Relaxed structures: P63/mmc Ti(10-11) on Pm-3m SrHg(100)

3 cells of Ti(10-11) on 3 of SrHg(100), with [2-1-1-3] along [011]; the film is strained by +3.2% and −2.4% in the plane and −0.6% along its normal. The learned potential PET-MAD placed the film on the substrate, for up to three pairs of terminations. DFT then relaxed up to 6 Å on each side of the interface, with the rest of the substrate held and the rest of the film rigid, and the same atoms of each slab alone.

The interface (Hg9Sr9Ti36), relaxed in r2SCAN+rVV10:
54
Lattice="3.9486 3.9486 0 -7.8972 3.9486 0 0 0 35.84" pbc="T T F"
Sr -3.948 3.946 6.653
Sr 0.001 3.946 6.653
Sr -3.948 7.894 6.653
Hg -1.974 1.975 8.513
Hg 1.975 1.975 8.513
Hg -1.974 5.923 8.513
Sr -3.948 3.947 10.54
Sr 0.001 3.947 10.54
Sr -3.948 7.896 10.54
Hg -2.085 1.883 12.523
Hg -5.869 5.958 12.511
Hg -1.898 5.992 12.543
Sr -0.107 3.77 14.334
Sr -3.889 4.081 14.405
Sr -7.81 4.022 14.466
Hg -1.678 5.94 15.968
Hg -2.316 1.747 16.109
Hg 2.067 2.183 16.134
Ti -0.524 1.033 18.136
Ti -1.878 3.69 18.084
Ti -3.367 6.193 18.076
Ti -4.3 2.161 18.439
Ti 1.001 3.521 18.387
Ti -5.702 4.608 18.405
Ti 3.07 3.148 20.232
Ti -3.59 4.387 20.219
Ti -2.201 1.765 20.251
Ti 0.633 1.617 20.61
Ti -0.705 4.201 20.581
Ti -2.075 6.795 20.552
Ti -3.956 2.432 22.429
Ti -5.251 5.059 22.446
Ti 1.317 3.759 22.461
Ti -1.137 2.276 22.822
Ti -2.453 4.908 22.822
Ti -3.769 7.541 22.822
Ti 0.917 1.832 24.65
Ti -5.664 3.148 24.65
Ti -0.399 4.464 24.65
Ti -2.847 2.948 25.028
Ti 2.418 4.264 25.028
Ti -4.163 5.58 25.028
Ti -0.794 2.497 26.836
Ti -7.375 3.813 26.836
Ti -2.111 5.129 26.836
Ti 2.031 2.233 27.278
Ti -4.55 3.549 27.278
Ti 0.715 4.865 27.278
Ti -1.118 0.58 28.905
Ti -2.434 3.212 28.905
Ti -3.75 5.845 28.905
Ti 0.369 3.016 29.303
Ti -6.212 4.332 29.303
Ti -0.947 5.649 29.303

The strained slab of P63/mmc Ti(10-11) alone (Ti36), relaxed in r2SCAN+rVV10:
36
Lattice="3.9486 3.9486 0 -7.8972 3.9486 0 0 0 25.6" pbc="T T F"
Ti -0.494 1.025 7.172
Ti -1.811 3.656 7.171
Ti -3.128 6.287 7.17
Ti 0.981 3.379 7.573
Ti -5.602 4.691 7.574
Ti -0.337 6.009 7.572
Ti -2.168 1.793 9.267
Ti 3.099 3.112 9.266
Ti -3.484 4.426 9.267
Ti 0.654 1.53 9.669
Ti -0.664 4.16 9.668
Ti -1.98 6.791 9.668
Ti -3.9 2.403 11.506
Ti 1.364 3.719 11.506
Ti -5.216 5.035 11.506
Ti -1.097 2.22 11.884
Ti -2.413 4.852 11.884
Ti -3.729 7.485 11.884
Ti 0.958 1.776 13.713
Ti -5.623 3.092 13.713
Ti -0.359 4.408 13.713
Ti -2.807 2.892 14.09
Ti 2.458 4.208 14.09
Ti -4.123 5.524 14.09
Ti -0.754 2.441 15.898
Ti -7.335 3.757 15.898
Ti -2.07 5.073 15.898
Ti 2.071 2.177 16.34
Ti -4.51 3.493 16.34
Ti 0.755 4.809 16.34
Ti -2.394 3.156 17.967
Ti 2.871 4.472 17.967
Ti -3.71 5.788 17.967
Ti 0.409 2.96 18.366
Ti -6.172 4.276 18.366
Ti -0.907 5.593 18.366

The interface (Hg9Sr9Ti36), relaxed in r2SCAN+rVV10:
54
Lattice="3.9486 3.9486 0 -7.8972 3.9486 0 0 0 38.4" pbc="T T F"
Hg -1.974 1.969 7.349
Hg -5.923 5.918 7.349
Hg -1.974 5.918 7.349
Sr -3.949 3.946 9.222
Sr 0 3.947 9.222
Sr -3.949 7.895 9.222
Hg -1.973 1.978 11.169
Hg 1.975 1.978 11.169
Hg -1.973 5.926 11.169
Sr 0.002 0.007 13.092
Sr -3.958 3.942 13.11
Sr 0.008 3.96 13.11
Hg -1.964 2.019 15.024
Hg -5.91 5.925 14.985
Hg -1.998 5.886 15.028
Sr 0.011 0.022 16.936
Sr -4.006 3.904 17.043
Sr 0.051 3.968 17.034
Ti -1.19 2.52 19.901
Ti -2.441 5.204 19.908
Ti -3.799 7.811 20.046
Ti 1.663 2.363 20.129
Ti -4.891 3.683 20.297
Ti 0.338 4.995 20.259
Ti -4.138 5.964 22.05
Ti -2.805 3.331 22.055
Ti 2.431 4.599 22.065
Ti -0.009 3.104 22.381
Ti -6.585 4.476 22.431
Ti -1.325 5.778 22.404
Ti 2.013 2.67 24.283
Ti -4.559 3.979 24.266
Ti 0.7 5.294 24.258
Ti -0.438 1.194 24.648
Ti -1.754 3.827 24.648
Ti -3.07 6.459 24.648
Ti 0.3 3.383 26.476
Ti -6.281 4.699 26.476
Ti -1.016 6.015 26.476
Ti -2.148 1.866 26.854
Ti 3.117 3.183 26.854
Ti -3.464 4.499 26.854
Ti -0.096 1.415 28.662
Ti -1.412 4.048 28.662
Ti -2.728 6.68 28.662
Ti -3.852 2.467 29.104
Ti 1.413 3.784 29.104
Ti -5.168 5.1 29.104
Ti -1.735 2.13 30.731
Ti -3.052 4.763 30.731
Ti -4.368 7.395 30.731
Ti 1.067 1.935 31.129
Ti -5.513 3.251 31.129
Ti -0.249 4.567 31.129
